Relaxed crystal structures

BaSm2O4 (Pnma), relaxed in r2SCAN:
{"group": "Pnma", "cell": {"a": 10.561, "b": 3.557, "c": 12.372}, "sites": [["Ba", "4c", 0.2484, 0.25, 0.1478], ["Sm", "4c", 0.078, 0.25, 0.3888], ["Sm", "4c", 0.0764, 0.25, 0.8887], ["O", "4c", 0.0709, 0.25, 0.5759], ["O", "4c", 0.2887, 0.25, 0.833], ["O", "4c", 0.3793, 0.25, 0.5185], ["O", "4c", 0.4841, 0.25, 0.2827]]}

NaSmGeO4 (Pnma), relaxed in r2SCAN:
{"group": "Pnma", "cell": {"a": 11.621, "b": 6.585, "c": 5.314}, "sites": [["Na", "4a", 0, 0, 0], ["Sm", "4c", 0.2215, 0.25, 0.5011], ["Ge", "4c", 0.4058, 0.25, 0.062], ["O", "4c", 0.045, 0.25, 0.313], ["O", "4c", 0.3936, 0.25, 0.7365], ["O", "8d", 0.1695, 0.5451, 0.7111]]}

Sm(CO3)(OH) (P212121), relaxed in r2SCAN:
{"group": "P2_12_12_1", "cell": {"a": 4.903, "b": 7.149, "c": 8.414}, "sites": [["Sm", "4a", -0.0048, 0.1091, 0.1658], ["H", "4a", 0.1307, 0.7509, 0.0271], ["C", "4a", 0.0024, 0.5519, 0.6769], ["O", "4a", 0.0072, 0.9531, 0.6971], ["O", "4a", 0.0036, 0.2903, 0.3948], ["O", "4a", 0.2175, 0.1009, 0.8944], ["O", "4a", 0.2353, 0.5938, 0.6159]]}

SrSmAlO4 (I4mm), relaxed in r2SCAN:
{"group": "I4mm", "cell": {"a": 3.718, "c": 12.271}, "sites": [["Sr", "2a", 0, 0, 0], ["Sm", "2a", 0, 0, 0.2838], ["Al", "2a", 0, 0, 0.6412], ["O", "2a", 0, 0, 0.4773], ["O", "2a", 0, 0, 0.8048], ["O", "4b", 0, 0.5, 0.151]]}

SrSmAlO4 (Cmcm), relaxed in r2SCAN:
{"group": "Cmcm", "cell": {"a": 5.238, "b": 12.379, "c": 5.241}, "sites": [["Sr", "4c", 0, 0.6034, 0.25], ["Sm", "4c", 0, 0.8875, 0.25], ["Al", "4c", 0, 0.2548, 0.25], ["O", "4c", 0, 0.4082, 0.25], ["O", "4c", 0, 0.0778, 0.25], ["O", "8d", 0.25, 0.25, 0]]}

CaSmAlO4 (I4mm), relaxed in r2SCAN:
{"group": "I4mm", "cell": {"a": 3.66, "c": 12.01}, "sites": [["Ca", "2a", 0, 0, 0], ["Sm", "2a", 0, 0, 0.2845], ["Al", "2a", 0, 0, 0.6349], ["O", "2a", 0, 0, 0.476], ["O", "2a", 0, 0, 0.8106], ["O", "4b", 0, 0.5, 0.1464]]}
